Relaxed structures from a DFT study of these cases:
- AlCl3 adsorbed on bare Ru(0001)
- the reaction AlCl3 → AlCl2* + Cl* on bare Ru(0001)

They can include metastable forms and reference structures, such as a clean host or a free molecule. Learned potentials proposed many of the starting structures, and made any amorphous part.

A slab (AlCl3Ru64), relaxed in r2SCAN+rVV10 with the first 32 atoms held:
68
Lattice="10.788 0 0 -5.394 9.3427 0 0 0 25" pbc="T T F"
Ru 0 1.557 6
Ru 2.697 1.557 6
Ru 5.394 1.557 6
Ru 8.091 1.557 6
Ru -1.348 3.893 6
Ru 1.348 3.893 6
Ru 4.045 3.893 6
Ru 6.743 3.893 6
Ru -2.697 6.228 6
Ru 0 6.228 6
Ru 2.697 6.228 6
Ru 5.394 6.228 6
Ru -4.045 8.564 6
Ru -1.348 8.564 6
Ru 1.348 8.564 6
Ru 4.045 8.564 6
Ru 1.348 0.779 8.126
Ru 4.045 0.779 8.126
Ru 6.743 0.779 8.126
Ru 9.44 0.779 8.126
Ru 0 3.114 8.126
Ru 2.697 3.114 8.126
Ru 5.394 3.114 8.126
Ru 8.091 3.114 8.126
Ru -1.348 5.45 8.126
Ru 1.348 5.45 8.126
Ru 4.045 5.45 8.126
Ru 6.743 5.45 8.126
Ru -2.697 7.786 8.126
Ru 0 7.786 8.126
Ru 2.697 7.786 8.126
Ru 5.394 7.786 8.126
Ru 2.693 1.558 10.249
Ru -1.358 3.893 10.248
Ru 1.346 3.891 10.249
Ru 4.05 3.899 10.218
Ru -4.052 8.56 10.248
Ru -0.001 1.56 10.269
Ru 5.387 1.557 10.259
Ru 8.09 1.555 10.256
Ru 6.744 3.892 10.261
Ru -2.695 6.232 10.272
Ru -0.002 6.231 10.252
Ru 2.692 6.228 10.259
Ru 5.391 6.234 10.261
Ru -1.35 8.565 10.252
Ru 1.342 8.563 10.253
Ru 4.04 8.568 10.256
Ru 1.354 0.748 12.336
Ru 4.067 0.789 12.302
Ru 6.736 0.775 12.305
Ru 9.4 0.761 12.294
Ru -0.028 3.142 12.337
Ru 2.713 3.128 12.297
Ru 5.381 3.111 12.3
Ru 8.051 3.116 12.297
Ru 4.033 5.446 12.3
Ru -1.369 5.467 12.297
Ru 1.367 5.468 12.302
Ru 6.739 5.453 12.301
Ru -2.697 7.765 12.297
Ru -0.006 7.787 12.305
Ru 2.687 7.788 12.305
Ru 5.375 7.755 12.297
Al 1.844 2.62 14.569
Cl 1.399 0.4 14.78
Cl -0.294 3.367 14.78
Cl 2.912 3.225 16.28

A slab (AlCl3Ru64), relaxed in r2SCAN+rVV10 with the first 32 atoms held:
68
Lattice="10.788 0 0 -5.394 9.3427 0 0 0 25" pbc="T T F"
Ru 0 1.557 6
Ru 2.697 1.557 6
Ru 5.394 1.557 6
Ru 8.091 1.557 6
Ru -1.348 3.893 6
Ru 1.348 3.893 6
Ru 4.045 3.893 6
Ru 6.743 3.893 6
Ru -2.697 6.228 6
Ru 0 6.228 6
Ru 2.697 6.228 6
Ru 5.394 6.228 6
Ru -4.045 8.564 6
Ru -1.348 8.564 6
Ru 1.348 8.564 6
Ru 4.045 8.564 6
Ru 1.348 0.779 8.126
Ru 4.045 0.779 8.126
Ru 6.743 0.779 8.126
Ru 9.44 0.779 8.126
Ru 0 3.114 8.126
Ru 2.697 3.114 8.126
Ru 5.394 3.114 8.126
Ru 8.091 3.114 8.126
Ru -1.348 5.45 8.126
Ru 1.348 5.45 8.126
Ru 4.045 5.45 8.126
Ru 6.743 5.45 8.126
Ru -2.697 7.786 8.126
Ru 0 7.786 8.126
Ru 2.697 7.786 8.126
Ru 5.394 7.786 8.126
Ru 2.69 1.565 10.25
Ru 1.35 3.888 10.25
Ru -0.002 6.229 10.241
Ru -4.056 8.566 10.25
Ru -1.351 8.566 10.241
Ru 1.347 8.566 10.241
Ru 4.051 8.565 10.25
Ru -0.003 1.559 10.304
Ru 5.392 1.554 10.263
Ru 8.093 1.566 10.251
Ru -1.355 3.887 10.251
Ru 4.042 3.894 10.256
Ru 6.742 3.893 10.255
Ru -2.695 6.232 10.263
Ru 2.69 6.233 10.262
Ru 5.391 6.231 10.255
Ru 4.065 0.789 12.288
Ru 6.715 0.791 12.288
Ru 2.733 3.139 12.296
Ru 5.391 3.109 12.298
Ru 8.048 3.138 12.296
Ru -1.372 5.468 12.288
Ru 1.365 5.467 12.289
Ru 4.036 5.456 12.298
Ru 6.745 5.456 12.298
Ru 5.391 7.741 12.296
Ru -2.696 7.764 12.288
Ru -0.004 7.788 12.298
Ru 2.69 7.764 12.288
Ru 1.433 0.731 12.373
Ru 9.347 0.729 12.374
Ru -0.003 3.22 12.375
Al -0.004 1.559 14.325
Cl 1.808 0.516 14.941
Cl 8.975 0.511 14.94
Cl 0.003 3.65 14.939

A slab (AlCl3Ru64), relaxed in r2SCAN+rVV10 with the first 32 atoms held:
68
Lattice="10.788 0 0 -5.394 9.3427 0 0 0 25" pbc="T T F"
Ru 0 1.557 6
Ru 2.697 1.557 6
Ru 5.394 1.557 6
Ru 8.091 1.557 6
Ru -1.348 3.893 6
Ru 1.348 3.893 6
Ru 4.045 3.893 6
Ru 6.743 3.893 6
Ru -2.697 6.228 6
Ru 0 6.228 6
Ru 2.697 6.228 6
Ru 5.394 6.228 6
Ru -4.045 8.564 6
Ru -1.348 8.564 6
Ru 1.348 8.564 6
Ru 4.045 8.564 6
Ru 1.348 0.779 8.126
Ru 4.045 0.779 8.126
Ru 6.743 0.779 8.126
Ru 9.44 0.779 8.126
Ru 0 3.114 8.126
Ru 2.697 3.114 8.126
Ru 5.394 3.114 8.126
Ru 8.091 3.114 8.126
Ru -1.348 5.45 8.126
Ru 1.348 5.45 8.126
Ru 4.045 5.45 8.126
Ru 6.743 5.45 8.126
Ru -2.697 7.786 8.126
Ru 0 7.786 8.126
Ru 2.697 7.786 8.126
Ru 5.394 7.786 8.126
Ru -1.356 3.896 10.226
Ru 1.351 3.896 10.227
Ru -1.352 8.563 10.249
Ru 1.348 8.563 10.249
Ru -0.003 1.564 10.269
Ru 2.694 1.562 10.256
Ru 5.392 1.554 10.271
Ru 8.089 1.563 10.256
Ru 4.05 3.895 10.256
Ru 6.734 3.894 10.256
Ru -2.698 6.236 10.264
Ru -0.002 6.23 10.252
Ru 2.693 6.235 10.264
Ru 5.391 6.232 10.262
Ru -4.048 8.564 10.253
Ru 4.044 8.564 10.254
Ru 1.38 0.769 12.339
Ru 4.064 0.787 12.295
Ru 6.717 0.79 12.296
Ru 9.401 0.768 12.338
Ru 2.702 3.139 12.296
Ru 5.391 3.113 12.304
Ru 8.078 3.14 12.296
Ru -0.004 3.153 12.299
Ru -1.343 5.442 12.303
Ru 1.338 5.44 12.303
Ru 4.04 5.455 12.303
Ru 6.741 5.455 12.303
Ru 5.391 7.74 12.298
Ru -2.695 7.755 12.298
Ru -0.004 7.785 12.303
Ru 2.689 7.754 12.298
Al -0.006 2.114 14.56
Cl 1.7 0.623 14.778
Cl 9.074 0.621 14.774
Cl -0.011 3.327 16.282

A slab (AlCl3Ru64), relaxed in r2SCAN+rVV10 with the first 32 atoms held:
68
Lattice="10.788 0 0 -5.394 9.3427 0 0 0 25" pbc="T T F"
Ru 0 1.557 6
Ru 2.697 1.557 6
Ru 5.394 1.557 6
Ru 8.091 1.557 6
Ru -1.348 3.893 6
Ru 1.348 3.893 6
Ru 4.045 3.893 6
Ru 6.743 3.893 6
Ru -2.697 6.228 6
Ru 0 6.228 6
Ru 2.697 6.228 6
Ru 5.394 6.228 6
Ru -4.045 8.564 6
Ru -1.348 8.564 6
Ru 1.348 8.564 6
Ru 4.045 8.564 6
Ru 1.348 0.779 8.126
Ru 4.045 0.779 8.126
Ru 6.743 0.779 8.126
Ru 9.44 0.779 8.126
Ru 0 3.114 8.126
Ru 2.697 3.114 8.126
Ru 5.394 3.114 8.126
Ru 8.091 3.114 8.126
Ru -1.348 5.45 8.126
Ru 1.348 5.45 8.126
Ru 4.045 5.45 8.126
Ru 6.743 5.45 8.126
Ru -2.697 7.786 8.126
Ru 0 7.786 8.126
Ru 2.697 7.786 8.126
Ru 5.394 7.786 8.126
Ru 8.085 1.562 10.226
Ru 0 6.23 10.249
Ru -1.349 8.568 10.25
Ru 4.044 8.56 10.227
Ru -0.007 1.556 10.27
Ru 2.695 1.559 10.253
Ru 5.388 1.555 10.264
Ru -1.354 3.891 10.256
Ru 1.348 3.894 10.253
Ru 4.042 3.894 10.262
Ru 6.737 3.899 10.256
Ru -2.695 6.232 10.271
Ru 2.69 6.229 10.264
Ru 5.394 6.224 10.256
Ru -4.051 8.565 10.256
Ru 1.346 8.565 10.251
Ru 1.375 0.757 12.339
Ru 4.073 0.793 12.298
Ru 6.754 0.779 12.303
Ru 9.403 0.762 12.301
Ru 2.735 3.14 12.298
Ru 5.39 3.112 12.303
Ru 8.062 3.111 12.297
Ru -0.009 3.154 12.338
Ru -1.371 5.467 12.296
Ru 1.372 5.472 12.298
Ru 4.039 5.453 12.303
Ru 6.743 5.455 12.303
Ru -2.696 7.764 12.295
Ru -0.001 7.789 12.303
Ru 2.7 7.801 12.303
Ru 5.375 7.768 12.296
Al -0.467 1.297 14.553
Cl 1.677 0.564 14.776
Cl -0.024 3.523 14.772
Cl 9.268 0.698 16.276

A slab (AlCl3Ru64), relaxed in r2SCAN+rVV10 with the first 32 atoms held:
68
Lattice="10.788 0 0 -5.394 9.3427 0 0 0 25" pbc="T T F"
Ru 0 1.557 6
Ru 2.697 1.557 6
Ru 5.394 1.557 6
Ru 8.091 1.557 6
Ru -1.348 3.893 6
Ru 1.348 3.893 6
Ru 4.045 3.893 6
Ru 6.743 3.893 6
Ru -2.697 6.228 6
Ru 0 6.228 6
Ru 2.697 6.228 6
Ru 5.394 6.228 6
Ru -4.045 8.564 6
Ru -1.348 8.564 6
Ru 1.348 8.564 6
Ru 4.045 8.564 6
Ru 1.348 0.779 8.126
Ru 4.045 0.779 8.126
Ru 6.743 0.779 8.126
Ru 9.44 0.779 8.126
Ru 0 3.114 8.126
Ru 2.697 3.114 8.126
Ru 5.394 3.114 8.126
Ru 8.091 3.114 8.126
Ru -1.348 5.45 8.126
Ru 1.348 5.45 8.126
Ru 4.045 5.45 8.126
Ru 6.743 5.45 8.126
Ru -2.697 7.786 8.126
Ru 0 7.786 8.126
Ru 2.697 7.786 8.126
Ru 5.394 7.786 8.126
Ru 8.087 1.565 10.234
Ru -1.352 3.89 10.235
Ru 1.342 3.893 10.23
Ru 4.046 8.556 10.231
Ru -0.004 1.563 10.262
Ru 2.695 1.55 10.264
Ru 5.383 1.556 10.261
Ru 4.054 3.895 10.255
Ru 6.732 3.899 10.26
Ru -2.701 6.231 10.264
Ru -0.01 6.235 10.256
Ru 2.694 6.232 10.251
Ru 5.399 6.229 10.263
Ru -4.053 8.564 10.261
Ru -1.349 8.571 10.258
Ru 1.346 8.559 10.253
Ru 9.391 0.744 12.3
Ru 4.075 0.773 12.301
Ru 6.749 0.781 12.302
Ru -0.032 3.147 12.305
Ru 2.704 3.135 12.302
Ru 5.424 3.09 12.302
Ru 8.085 3.117 12.309
Ru -1.356 5.444 12.301
Ru 1.342 5.443 12.315
Ru 4.04 5.457 12.319
Ru 6.756 5.455 12.302
Ru -2.693 7.761 12.299
Ru -0.012 7.8 12.302
Ru 2.698 7.827 12.298
Ru 5.384 7.781 12.297
Ru 1.359 0.766 12.352
Cl 2.713 4.68 14.237
Al -0.474 1.766 14.399
Cl 1.49 0.726 14.836
Cl 9.445 2.279 16.24

A slab (AlCl3Ru64), relaxed in r2SCAN+rVV10 with the first 32 atoms held:
68
Lattice="10.788 0 0 -5.394 9.3427 0 0 0 25" pbc="T T F"
Ru 0 1.557 6
Ru 2.697 1.557 6
Ru 5.394 1.557 6
Ru 8.091 1.557 6
Ru -1.348 3.893 6
Ru 1.348 3.893 6
Ru 4.045 3.893 6
Ru 6.743 3.893 6
Ru -2.697 6.228 6
Ru 0 6.228 6
Ru 2.697 6.228 6
Ru 5.394 6.228 6
Ru -4.045 8.564 6
Ru -1.348 8.564 6
Ru 1.348 8.564 6
Ru 4.045 8.564 6
Ru 1.348 0.779 8.126
Ru 4.045 0.779 8.126
Ru 6.743 0.779 8.126
Ru 9.44 0.779 8.126
Ru 0 3.114 8.126
Ru 2.697 3.114 8.126
Ru 5.394 3.114 8.126
Ru 8.091 3.114 8.126
Ru -1.348 5.45 8.126
Ru 1.348 5.45 8.126
Ru 4.045 5.45 8.126
Ru 6.743 5.45 8.126
Ru -2.697 7.786 8.126
Ru 0 7.786 8.126
Ru 2.697 7.786 8.126
Ru 5.394 7.786 8.126
Ru -0.006 1.561 10.231
Ru 5.397 1.562 10.231
Ru 4.038 3.89 10.249
Ru -2.699 6.224 10.23
Ru 2.695 6.23 10.246
Ru 5.393 6.237 10.249
Ru 1.339 8.563 10.25
Ru 2.694 1.552 10.282
Ru 8.089 1.554 10.264
Ru -1.346 3.896 10.264
Ru 1.352 3.889 10.25
Ru 6.736 3.897 10.264
Ru -0.003 6.237 10.25
Ru -4.043 8.569 10.282
Ru -1.356 8.569 10.281
Ru 4.05 8.563 10.25
Ru 6.762 0.778 12.29
Ru 9.413 0.778 12.29
Ru -0.011 3.138 12.29
Ru 5.402 3.137 12.289
Ru 8.087 3.115 12.297
Ru 2.693 3.159 12.296
Ru -1.337 5.434 12.289
Ru 6.726 5.434 12.289
Ru 1.347 5.452 12.298
Ru 4.041 5.454 12.298
Ru 0.033 7.766 12.295
Ru 2.694 7.786 12.298
Ru 5.354 7.765 12.296
Ru 1.282 0.818 12.372
Ru 4.104 0.816 12.369
Ru -2.701 7.717 12.37
Al 2.695 0.001 14.369
Cl 0.882 1.048 14.958
Cl 4.507 1.048 14.959
Cl -2.698 7.251 14.961

A slab (AlCl3Ru64), relaxed in r2SCAN+rVV10 with the first 32 atoms held:
68
Lattice="10.788 0 0 -5.394 9.3427 0 0 0 25" pbc="T T F"
Ru 0 1.557 6
Ru 2.697 1.557 6
Ru 5.394 1.557 6
Ru 8.091 1.557 6
Ru -1.348 3.893 6
Ru 1.348 3.893 6
Ru 4.045 3.893 6
Ru 6.743 3.893 6
Ru -2.697 6.228 6
Ru 0 6.228 6
Ru 2.697 6.228 6
Ru 5.394 6.228 6
Ru -4.045 8.564 6
Ru -1.348 8.564 6
Ru 1.348 8.564 6
Ru 4.045 8.564 6
Ru 1.348 0.779 8.126
Ru 4.045 0.779 8.126
Ru 6.743 0.779 8.126
Ru 9.44 0.779 8.126
Ru 0 3.114 8.126
Ru 2.697 3.114 8.126
Ru 5.394 3.114 8.126
Ru 8.091 3.114 8.126
Ru -1.348 5.45 8.126
Ru 1.348 5.45 8.126
Ru 4.045 5.45 8.126
Ru 6.743 5.45 8.126
Ru -2.697 7.786 8.126
Ru 0 7.786 8.126
Ru 2.697 7.786 8.126
Ru 5.394 7.786 8.126
Ru 2.699 1.568 10.225
Ru -1.358 3.894 10.247
Ru 4.043 3.894 10.249
Ru 5.388 6.218 10.23
Ru -0.001 1.55 10.261
Ru 5.397 1.556 10.262
Ru 8.084 1.563 10.254
Ru 1.353 3.893 10.256
Ru 6.746 3.891 10.261
Ru -2.707 6.232 10.258
Ru -0.006 6.237 10.251
Ru 2.699 6.237 10.263
Ru -4.046 8.569 10.251
Ru -1.35 8.563 10.256
Ru 1.344 8.563 10.252
Ru 4.041 8.568 10.258
Ru 1.387 0.784 12.304
Ru 4.035 0.776 12.302
Ru 6.709 0.785 12.299
Ru 9.41 0.784 12.343
Ru 0.012 3.131 12.303
Ru 2.72 3.093 12.296
Ru 5.391 3.116 12.303
Ru 8.037 3.121 12.298
Ru -1.354 5.451 12.317
Ru 1.341 5.456 12.318
Ru 4.056 5.46 12.296
Ru 6.724 5.46 12.298
Ru 5.393 7.748 12.309
Ru -2.715 7.802 12.311
Ru -0.006 7.824 12.302
Ru 2.694 7.774 12.302
Cl 0.003 4.669 14.236
Al -5.054 9.151 14.402
Cl 9.201 0.916 14.83
Cl -4.185 8.644 16.244
